Relaxed structures: P-3m1 ZrS2(0001) on Cmcm Al2TiO5(010)

6 cells of ZrS2(0001) on 2 of Al2TiO5(010), with [11-20] along [100]; the film is strained by +0.9% and −2.4% in the plane and +0.7% along its normal. The learned potential PET-MAD placed the film on the substrate, for up to three pairs of terminations. DFT then relaxed up to 6 Å on each side of the interface, with the rest of the substrate held and the rest of the film rigid, and the same atoms of each slab alone.

The interface (32 Al, 80 O, 48 S, 16 Ti and 24 Zr atoms), relaxed in r2SCAN+rVV10:
200
Lattice="3.5901 0 0 0 19.2822 0 0 0 53.76" pbc="T T F"
O 3.589 0.972 6.599
O 3.586 3.851 6.596
O 3.589 10.613 6.599
O 3.586 13.492 6.596
Ti 3.589 2.413 7.621
Ti 3.589 12.054 7.621
Al 3.589 5.256 7.673
Al 0 9.207 7.676
Al 3.589 14.898 7.673
Al 0 18.848 7.676
O 1.794 5.519 7.866
O 1.795 8.951 7.871
O 1.794 15.16 7.866
O 1.795 18.592 7.871
O 3.589 7.234 8.321
O 3.589 16.875 8.321
O 1.794 2.412 8.558
O 1.794 12.053 8.558
Ti 1.794 7.231 9.141
Ti 1.794 16.872 9.141
O 3.589 0.617 9.183
O 3.589 4.205 9.18
O 3.589 10.258 9.183
O 3.589 13.846 9.18
Al 1.793 0.648 9.552
Al 1.793 4.171 9.552
Al 1.793 10.289 9.552
Al 1.793 13.812 9.552
O 1.794 5.931 10.413
O 1.793 8.529 10.415
O 1.794 15.572 10.413
O 1.793 18.17 10.415
O 1.794 1.138 11.287
O 1.794 3.681 11.287
O 1.794 10.779 11.287
O 1.794 13.322 11.287
Al 1.795 5.361 12.162
Al 1.795 9.101 12.162
Al 1.795 15.002 12.162
Al 1.795 18.742 12.162
Ti 1.795 2.41 12.577
O 0 5.46 12.598
O 0 9.002 12.598
Ti 1.795 12.051 12.577
O 0 15.1 12.598
O 0 18.643 12.598
O 1.795 7.231 13.04
O 1.795 16.872 13.04
O 0 2.41 13.327
O 0 12.051 13.327
O 1.795 0.639 13.769
O 1.795 4.182 13.769
Ti 0 7.231 13.79
O 1.795 10.28 13.769
O 1.795 13.823 13.769
Ti 0 16.872 13.79
Al 0 0.54 14.206
Al 0 4.28 14.206
Al 0 10.182 14.206
Al 0 13.921 14.206
O 0 5.948 15.1
O 0 8.514 15.1
O 0 15.589 15.1
O 0 18.155 15.1
O 0 1.127 15.931
O 0 3.693 15.931
O 0 10.768 15.931
O 0 13.334 15.931
Al 0 5.361 16.825
Al 0 9.101 16.825
Al 0 15.002 16.825
Al 0 18.742 16.825
Ti 0 2.41 17.241
Ti 0 12.051 17.241
O 1.795 5.46 17.262
O 1.795 9.002 17.262
O 1.795 15.1 17.262
O 1.795 18.643 17.262
O 0 7.231 17.703
O 0 16.872 17.703
O 1.795 2.41 17.991
O 1.795 12.051 17.991
O 0 0.639 18.433
O 0 4.182 18.433
O 0 10.28 18.433
O 0 13.823 18.433
Ti 1.795 7.231 18.453
Ti 1.795 16.872 18.453
Al 1.795 0.54 18.869
Al 1.795 4.28 18.869
Al 1.795 10.182 18.869
Al 1.795 13.921 18.869
O 1.795 5.955 19.746
O 1.795 8.506 19.746
O 1.795 18.151 19.744
O 1.796 15.599 19.773
O 1.796 1.128 20.605
O 1.796 3.705 20.61
O 1.796 10.762 20.61
O 1.796 13.348 20.623
Al 1.796 5.459 21.476
Al 1.796 9.014 21.475
Al 1.796 15.032 21.517
Al 1.796 18.691 21.461
O 0.001 5.406 21.85
O 0 9.031 21.845
O 0.001 18.687 21.835
Ti 1.796 2.426 21.897
Ti 1.796 12.042 21.909
O 0.001 15.059 21.98
O 1.796 7.219 22.425
O 1.796 16.883 22.425
O 0.001 2.403 22.703
O 0.001 12.013 22.686
O 1.796 0.692 23.136
O 1.796 10.314 23.141
O 1.796 4.116 23.154
O 1.796 13.775 23.192
Ti 0.001 7.226 23.348
Ti 0.001 16.894 23.274
Al 0.001 0.501 23.37
Al 0.001 4.373 23.383
Al 0.001 10.085 23.369
Al 0.001 13.945 23.559
O 0.001 18.28 24.3
O 0.001 5.808 24.402
O 0.001 8.638 24.396
O 0.001 15.505 24.545
S 0.003 13.028 25.903
S 1.797 17.228 26.205
S 0.003 0.905 26.629
S 1.798 10.04 26.625
S 1.798 4.019 26.841
Zr 0.002 15.588 26.752
S 0.003 7.04 26.987
Zr 1.798 12.353 27.683
Zr 1.798 18.9 28.112
Zr 0.003 2.834 28.239
Zr 0.003 9.196 28.239
Zr 1.798 6.031 28.448
S 1.797 14.722 28.428
S 0.003 17.572 29.166
S 0.003 11.61 29.283
S 1.798 1.687 29.638
S 0.003 4.89 29.833
S 1.798 8.272 29.776
S 0.003 0.661 32.596
S 1.798 3.875 32.596
S 0.003 7.089 32.596
S 1.798 10.302 32.596
S 0.003 13.516 32.596
S 1.798 16.73 32.596
Zr 0.005 2.795 34.051
Zr 1.8 6.008 34.051
Zr 0.005 9.222 34.051
Zr 1.8 12.436 34.051
Zr 0.005 15.649 34.051
Zr 1.8 18.863 34.051
S 1.797 1.71 35.505
S 0.002 4.924 35.505
S 1.797 8.137 35.505
S 0.002 11.351 35.505
S 1.797 14.565 35.505
S 0.002 17.778 35.505
S 0.003 0.661 38.495
S 1.798 3.875 38.495
S 0.003 7.089 38.495
S 1.798 10.302 38.495
S 0.003 13.516 38.495
S 1.798 16.73 38.495
Zr 0.005 2.795 39.95
Zr 1.8 6.008 39.95
Zr 0.005 9.222 39.95
Zr 1.8 12.436 39.95
Zr 0.005 15.649 39.95
Zr 1.8 18.863 39.95
S 1.797 1.71 41.404
S 0.002 4.924 41.404
S 1.797 8.137 41.404
S 0.002 11.351 41.404
S 1.797 14.565 41.404
S 0.002 17.778 41.404
S 0 0.628 44.322
S 1.795 3.842 44.322
S 0 7.056 44.322
S 1.795 10.269 44.322
S 0 13.483 44.322
S 1.795 16.697 44.322
Zr 3.589 2.752 45.769
Zr 1.794 5.966 45.769
Zr 3.589 9.18 45.769
Zr 1.794 12.393 45.769
Zr 3.589 15.607 45.769
Zr 1.794 18.821 45.769
S 1.793 1.669 47.221
S 3.588 4.882 47.221
S 1.793 8.096 47.221
S 3.588 11.31 47.221
S 1.793 14.523 47.221
S 3.588 17.737 47.221

The strained slab of P-3m1 ZrS2(0001) alone (48 S and 24 Zr atoms), relaxed in r2SCAN+rVV10:
72
Lattice="3.5901 0 0 0 19.2822 0 0 0 33.6" pbc="T T F"
S 0.015 0.704 6.577
S 1.81 3.919 6.575
S 0.015 7.132 6.576
S 1.81 10.346 6.575
S 0.015 13.56 6.576
S 1.81 16.774 6.576
Zr 0.013 2.826 8.027
Zr 1.808 6.04 8.03
Zr 0.013 9.254 8.028
Zr 1.808 12.468 8.028
Zr 0.013 15.681 8.029
Zr 1.809 18.894 8.031
S 1.81 1.749 9.477
S 0.015 4.961 9.478
S 1.81 8.176 9.478
S 0.015 11.389 9.477
S 1.81 14.602 9.479
S 0.015 17.814 9.479
S 0.015 0.665 12.4
S 1.81 3.879 12.4
S 0.015 7.093 12.4
S 1.81 10.306 12.4
S 0.015 13.52 12.4
S 1.81 16.734 12.4
Zr 0.018 2.798 13.856
Zr 1.813 6.012 13.856
Zr 0.018 9.226 13.856
Zr 1.813 12.44 13.856
Zr 0.018 15.653 13.856
Zr 1.813 18.867 13.856
S 1.81 1.714 15.309
S 0.015 4.928 15.309
S 1.81 8.141 15.309
S 0.015 11.355 15.309
S 1.81 14.569 15.309
S 0.015 17.782 15.309
S 0.015 0.665 18.299
S 1.81 3.879 18.299
S 0.015 7.093 18.299
S 1.81 10.306 18.299
S 0.015 13.52 18.299
S 1.81 16.734 18.299
Zr 0.018 2.798 19.755
Zr 1.813 6.012 19.755
Zr 0.018 9.226 19.755
Zr 1.813 12.44 19.755
Zr 0.018 15.653 19.755
Zr 1.813 18.867 19.755
S 1.81 1.714 21.208
S 0.015 4.928 21.208
S 1.81 8.141 21.208
S 0.015 11.355 21.208
S 1.81 14.569 21.208
S 0.015 17.782 21.208
S 0.012 0.632 24.126
S 1.807 3.846 24.126
S 0.012 7.06 24.126
S 1.807 10.273 24.126
S 0.012 13.487 24.126
S 1.807 16.701 24.126
Zr 0.012 2.756 25.573
Zr 1.807 5.97 25.573
Zr 0.012 9.183 25.573
Zr 1.807 12.397 25.573
Zr 0.012 15.611 25.573
Zr 1.807 18.825 25.573
S 1.805 1.672 27.025
S 0.01 4.886 27.025
S 1.805 8.1 27.025
S 0.01 11.313 27.025
S 1.805 14.527 27.025
S 0.01 17.741 27.025
